Relaxed structures from a DFT study of cyclo[C(CH2)CCHCHCH] adsorbed on Pt(111)

They can include metastable forms and reference structures, such as a clean host or a free molecule. Learned potentials proposed many of the starting structures, and made any amorphous part.

A slab (C6H5Pt76), relaxed in rev-vdW-DF2 with the first 38 atoms held:
87
Lattice="12.1874 0 0 -6.0937 10.5546 0 0 0 22.5" pbc="T T F"
Pt 0 0 6
Pt 4.811 0.555 6
Pt 9.622 1.111 6
Pt 2.245 1.667 6
Pt 7.056 2.222 6
Pt -0.321 2.777 6
Pt 4.49 3.333 6
Pt 9.301 3.889 6
Pt 1.924 4.444 6
Pt 6.735 5 6
Pt -0.641 5.555 6
Pt 4.169 6.111 6
Pt -3.207 6.666 6
Pt 1.604 7.222 6
Pt 6.414 7.777 6
Pt -0.962 8.333 6
Pt 3.849 8.888 6
Pt -3.528 9.444 6
Pt 1.283 9.999 6
Pt 3.207 0.37 8.283
Pt 8.018 0.926 8.283
Pt 0.641 1.481 8.283
Pt 5.452 2.037 8.283
Pt 10.263 2.592 8.283
Pt 2.886 3.148 8.283
Pt 7.697 3.703 8.283
Pt 0.321 4.259 8.283
Pt 5.132 4.814 8.283
Pt -2.245 5.37 8.283
Pt 2.566 5.925 8.283
Pt 7.377 6.481 8.283
Pt 0 7.036 8.283
Pt 4.811 7.592 8.283
Pt -2.566 8.147 8.283
Pt 2.245 8.703 8.283
Pt -5.132 9.258 8.283
Pt -0.321 9.814 8.283
Pt 4.49 10.369 8.283
Pt 1.588 0.186 10.533
Pt 6.41 0.734 10.523
Pt 11.226 1.299 10.537
Pt 3.839 1.849 10.532
Pt 8.656 2.402 10.532
Pt 6.09 3.518 10.534
Pt -1.282 4.075 10.538
Pt 8.33 5.186 10.531
Pt -1.608 6.849 10.537
Pt -4.19 7.96 10.528
Pt -1.929 9.623 10.528
Pt 1.288 2.992 10.575
Pt 3.519 4.635 10.576
Pt 0.975 5.747 10.583
Pt 5.746 6.288 10.583
Pt 3.223 7.4 10.576
Pt 0.652 8.492 10.566
Pt 5.42 9.068 10.586
Pt 2.891 10.168 10.557
Pt -0.004 0.006 12.839
Pt 4.797 0.552 12.831
Pt 9.611 1.143 12.831
Pt 2.238 1.644 12.83
Pt 7.057 2.232 12.833
Pt -0.353 2.764 12.843
Pt 4.503 3.288 12.807
Pt 9.296 3.897 12.829
Pt 6.789 4.986 12.844
Pt -0.682 5.57 12.831
Pt -3.204 6.678 12.835
Pt 6.454 7.798 12.843
Pt -0.994 8.352 12.834
Pt -3.532 9.449 12.826
Pt 1.245 10.064 12.811
Pt 1.842 4.38 12.938
Pt 4.319 6.071 12.925
Pt 1.583 7.302 12.886
Pt 3.829 8.942 12.978
C 3.05 6.059 14.417
C 2.448 7.304 14.899
C 2.287 4.933 14.966
C 3.265 8.542 14.963
H 2.798 4.034 15.326
H 4.239 8.382 15.449
H 2.732 9.395 15.403
C 1.313 6.907 15.745
C 1.218 5.54 15.777
H 0.477 4.965 16.33
H 0.657 7.614 16.252

A slab (C6H5Pt76), relaxed in rev-vdW-DF2 with the first 38 atoms held:
87
Lattice="12.1874 0 0 -6.0937 10.5546 0 0 0 22.5" pbc="T T F"
Pt 0 0 6
Pt 4.811 0.555 6
Pt 9.622 1.111 6
Pt 2.245 1.667 6
Pt 7.056 2.222 6
Pt -0.321 2.777 6
Pt 4.49 3.333 6
Pt 9.301 3.889 6
Pt 1.924 4.444 6
Pt 6.735 5 6
Pt -0.641 5.555 6
Pt 4.169 6.111 6
Pt -3.207 6.666 6
Pt 1.604 7.222 6
Pt 6.414 7.777 6
Pt -0.962 8.333 6
Pt 3.849 8.888 6
Pt -3.528 9.444 6
Pt 1.283 9.999 6
Pt 3.207 0.37 8.283
Pt 8.018 0.926 8.283
Pt 0.641 1.481 8.283
Pt 5.452 2.037 8.283
Pt 10.263 2.592 8.283
Pt 2.886 3.148 8.283
Pt 7.697 3.703 8.283
Pt 0.321 4.259 8.283
Pt 5.132 4.814 8.283
Pt -2.245 5.37 8.283
Pt 2.566 5.925 8.283
Pt 7.377 6.481 8.283
Pt 0 7.036 8.283
Pt 4.811 7.592 8.283
Pt -2.566 8.147 8.283
Pt 2.245 8.703 8.283
Pt -5.132 9.258 8.283
Pt -0.321 9.814 8.283
Pt 4.49 10.369 8.283
Pt 1.592 0.171 10.535
Pt 3.842 1.853 10.515
Pt 1.269 2.949 10.523
Pt 6.091 3.542 10.512
Pt -1.28 4.086 10.532
Pt 3.525 4.635 10.529
Pt 8.359 5.213 10.536
Pt 0.968 5.745 10.53
Pt 5.78 6.316 10.533
Pt -4.166 7.977 10.539
Pt 6.42 0.748 10.551
Pt 11.19 1.286 10.582
Pt 8.672 2.412 10.556
Pt -1.57 6.901 10.591
Pt 3.208 7.423 10.555
Pt 0.653 8.543 10.567
Pt 5.408 9.072 10.616
Pt -1.902 9.613 10.591
Pt 2.884 10.182 10.608
Pt 4.733 0.641 12.813
Pt 2.24 1.679 12.83
Pt 7.034 2.381 12.797
Pt -0.307 2.786 12.833
Pt 4.488 3.365 12.831
Pt 9.311 3.956 12.83
Pt 1.93 4.403 12.817
Pt 6.76 5.061 12.828
Pt -0.643 5.538 12.831
Pt 4.206 6.077 12.809
Pt -3.154 6.717 12.847
Pt 1.592 7.117 12.792
Pt 0.043 0.028 12.852
Pt 6.504 7.79 12.855
Pt -3.49 9.461 12.857
Pt 1.214 10.21 12.867
Pt 9.644 1.188 12.973
Pt 3.992 8.816 13.011
Pt -0.861 8.358 13.102
C 2.635 8.872 14.441
C 1.605 7.846 14.73
C 2.122 10.181 14.844
C 9.081 0.814 14.972
C 0.304 8.589 14.953
C 0.69 10.021 15.013
H 6.124 0.243 15.403
H 8.576 1.69 15.397
H 1.85 7.005 15.39
H 10.029 0.594 15.479
H -0.408 8.207 15.695

A slab (C6H5Pt76), relaxed in rev-vdW-DF2 with the first 38 atoms held:
87
Lattice="12.1874 0 0 -6.0937 10.5546 0 0 0 22.5" pbc="T T F"
Pt 0 0 6
Pt 4.811 0.555 6
Pt 9.622 1.111 6
Pt 2.245 1.667 6
Pt 7.056 2.222 6
Pt -0.321 2.777 6
Pt 4.49 3.333 6
Pt 9.301 3.889 6
Pt 1.924 4.444 6
Pt 6.735 5 6
Pt -0.641 5.555 6
Pt 4.169 6.111 6
Pt -3.207 6.666 6
Pt 1.604 7.222 6
Pt 6.414 7.777 6
Pt -0.962 8.333 6
Pt 3.849 8.888 6
Pt -3.528 9.444 6
Pt 1.283 9.999 6
Pt 3.207 0.37 8.283
Pt 8.018 0.926 8.283
Pt 0.641 1.481 8.283
Pt 5.452 2.037 8.283
Pt 10.263 2.592 8.283
Pt 2.886 3.148 8.283
Pt 7.697 3.703 8.283
Pt 0.321 4.259 8.283
Pt 5.132 4.814 8.283
Pt -2.245 5.37 8.283
Pt 2.566 5.925 8.283
Pt 7.377 6.481 8.283
Pt 0 7.036 8.283
Pt 4.811 7.592 8.283
Pt -2.566 8.147 8.283
Pt 2.245 8.703 8.283
Pt -5.132 9.258 8.283
Pt -0.321 9.814 8.283
Pt 4.49 10.369 8.283
Pt 6.395 0.723 10.538
Pt 3.851 1.842 10.528
Pt 8.659 2.398 10.525
Pt 1.282 2.957 10.525
Pt 6.089 3.514 10.521
Pt -1.291 4.072 10.521
Pt 3.536 4.633 10.532
Pt 8.333 5.181 10.528
Pt 0.969 5.741 10.532
Pt -1.592 6.857 10.521
Pt 3.219 7.414 10.537
Pt 0.633 8.52 10.536
Pt 2.884 10.18 10.538
Pt 1.597 0.164 10.598
Pt 11.242 1.262 10.587
Pt 5.788 6.332 10.575
Pt -4.163 7.975 10.565
Pt 5.476 9.086 10.629
Pt -1.974 9.621 10.616
Pt 9.539 1.14 12.839
Pt 2.293 1.709 12.775
Pt 7.04 2.207 12.824
Pt -0.34 2.891 12.802
Pt 4.498 3.332 12.832
Pt 9.293 3.878 12.835
Pt 1.933 4.468 12.825
Pt 6.735 4.917 12.822
Pt -0.62 5.579 12.831
Pt 4.155 6.096 12.834
Pt -3.136 6.607 12.777
Pt 1.614 7.225 12.832
Pt 3.818 8.881 12.832
Pt 1.271 10.001 12.847
Pt 4.82 0.551 12.86
Pt 6.447 7.63 12.918
Pt -0.912 8.32 12.857
Pt 12.071 0.173 12.987
Pt -3.449 9.406 13.026
C -4.756 8.968 14.485
C 0.416 0.775 14.997
H 1.412 1.232 15.017
C 7.047 7.671 15.019
C 6.399 9.913 14.988
H 7.743 6.847 15.186
H -0.365 1.348 15.503
C 5.408 9.139 15.736
C 5.82 7.839 15.799
H 4.529 9.575 16.207
H 5.32 7.025 16.322

A slab (C6H5Pt76), relaxed in rev-vdW-DF2 with the first 38 atoms held:
87
Lattice="12.1874 0 0 -6.0937 10.5546 0 0 0 22.5" pbc="T T F"
Pt 0 0 6
Pt 4.811 0.555 6
Pt 9.622 1.111 6
Pt 2.245 1.667 6
Pt 7.056 2.222 6
Pt -0.321 2.777 6
Pt 4.49 3.333 6
Pt 9.301 3.889 6
Pt 1.924 4.444 6
Pt 6.735 5 6
Pt -0.641 5.555 6
Pt 4.169 6.111 6
Pt -3.207 6.666 6
Pt 1.604 7.222 6
Pt 6.414 7.777 6
Pt -0.962 8.333 6
Pt 3.849 8.888 6
Pt -3.528 9.444 6
Pt 1.283 9.999 6
Pt 3.207 0.37 8.283
Pt 8.018 0.926 8.283
Pt 0.641 1.481 8.283
Pt 5.452 2.037 8.283
Pt 10.263 2.592 8.283
Pt 2.886 3.148 8.283
Pt 7.697 3.703 8.283
Pt 0.321 4.259 8.283
Pt 5.132 4.814 8.283
Pt -2.245 5.37 8.283
Pt 2.566 5.925 8.283
Pt 7.377 6.481 8.283
Pt 0 7.036 8.283
Pt 4.811 7.592 8.283
Pt -2.566 8.147 8.283
Pt 2.245 8.703 8.283
Pt -5.132 9.258 8.283
Pt -0.321 9.814 8.283
Pt 4.49 10.369 8.283
Pt 6.439 0.72 10.513
Pt 3.857 1.836 10.55
Pt 8.671 2.398 10.529
Pt 6.105 3.516 10.515
Pt -1.277 4.058 10.531
Pt 8.342 5.196 10.523
Pt 5.773 6.307 10.537
Pt -1.592 6.833 10.53
Pt 3.22 7.391 10.541
Pt 0.655 8.478 10.534
Pt 2.905 10.158 10.533
Pt 1.61 0.184 10.612
Pt 11.245 1.279 10.553
Pt 1.306 2.937 10.563
Pt 3.506 4.612 10.588
Pt 0.99 5.681 10.594
Pt -4.154 7.991 10.584
Pt 5.481 9.107 10.618
Pt -1.925 9.607 10.558
Pt 4.957 0.491 12.797
Pt 9.58 1.093 12.807
Pt 7.092 2.205 12.829
Pt -0.398 2.835 12.787
Pt 4.605 3.354 12.806
Pt 9.272 3.9 12.822
Pt 6.759 4.992 12.826
Pt -0.653 5.565 12.838
Pt -3.198 6.647 12.84
Pt 1.619 7.155 12.85
Pt -0.911 8.286 12.834
Pt 1.322 9.946 12.825
Pt 2.461 1.621 12.869
Pt 4.168 6.071 12.85
Pt 6.424 7.72 12.851
Pt 3.821 8.806 12.854
Pt -3.473 9.383 12.983
Pt 5.965 10.463 13.019
Pt 1.899 4.346 13.101
C 0.59 1.06 14.45
C 0.217 2.467 14.732
C 1.981 0.853 14.849
C 2.558 2.174 15.017
C 1.51 3.223 14.954
C -3.515 10.066 14.978
H 3.56 2.358 15.407
H -0.639 2.682 15.383
H -2.503 10.067 15.402
H -4.178 9.354 15.488
H 1.535 4.031 15.696

A slab (C6H5Pt76), relaxed in rev-vdW-DF2 with the first 38 atoms held:
87
Lattice="12.1874 0 0 -6.0937 10.5546 0 0 0 22.5" pbc="T T F"
Pt 0 0 6
Pt 4.811 0.555 6
Pt 9.622 1.111 6
Pt 2.245 1.667 6
Pt 7.056 2.222 6
Pt -0.321 2.777 6
Pt 4.49 3.333 6
Pt 9.301 3.889 6
Pt 1.924 4.444 6
Pt 6.735 5 6
Pt -0.641 5.555 6
Pt 4.169 6.111 6
Pt -3.207 6.666 6
Pt 1.604 7.222 6
Pt 6.414 7.777 6
Pt -0.962 8.333 6
Pt 3.849 8.888 6
Pt -3.528 9.444 6
Pt 1.283 9.999 6
Pt 3.207 0.37 8.283
Pt 8.018 0.926 8.283
Pt 0.641 1.481 8.283
Pt 5.452 2.037 8.283
Pt 10.263 2.592 8.283
Pt 2.886 3.148 8.283
Pt 7.697 3.703 8.283
Pt 0.321 4.259 8.283
Pt 5.132 4.814 8.283
Pt -2.245 5.37 8.283
Pt 2.566 5.925 8.283
Pt 7.377 6.481 8.283
Pt 0 7.036 8.283
Pt 4.811 7.592 8.283
Pt -2.566 8.147 8.283
Pt 2.245 8.703 8.283
Pt -5.132 9.258 8.283
Pt -0.321 9.814 8.283
Pt 4.49 10.369 8.283
Pt 1.622 0.178 10.548
Pt 6.426 0.712 10.526
Pt 11.232 1.277 10.516
Pt 3.86 1.848 10.526
Pt 8.661 2.375 10.511
Pt 1.282 2.976 10.515
Pt 6.109 3.51 10.52
Pt -1.284 4.067 10.528
Pt 3.551 4.641 10.532
Pt 0.973 5.752 10.518
Pt 3.208 7.404 10.54
Pt 2.888 10.142 10.537
Pt 8.357 5.195 10.565
Pt 5.807 6.322 10.58
Pt -1.62 6.857 10.6
Pt -4.143 7.967 10.622
Pt 0.585 8.495 10.63
Pt 5.484 9.036 10.592
Pt -1.923 9.604 10.585
Pt 12.126 0.035 12.826
Pt 4.871 0.596 12.79
Pt 9.634 1.051 12.823
Pt 2.248 1.815 12.803
Pt 7.081 2.179 12.828
Pt -0.302 2.762 12.833
Pt 4.502 3.347 12.826
Pt 9.327 3.717 12.808
Pt 1.966 4.481 12.828
Pt 6.696 4.906 12.81
Pt -0.537 5.494 12.778
Pt 4.211 6.117 12.843
Pt -3.168 6.399 12.923
Pt 1.68 7.21 12.865
Pt 3.879 8.864 12.864
Pt -3.6 9.694 12.874
Pt 1.318 9.98 12.856
Pt 6.509 7.774 13.034
Pt -0.871 8.326 13.069
C -2.223 7.862 14.472
C -3.438 8.679 14.736
C 7.573 7.758 14.916
C -2.544 6.529 14.968
C -3.434 10.072 14.997
C 8.213 6.435 15.07
H 3.604 0.016 15.226
H -1.832 5.759 15.265
H 7.685 5.556 15.442
H -4.336 10.535 15.402
H 6.793 8.037 15.638
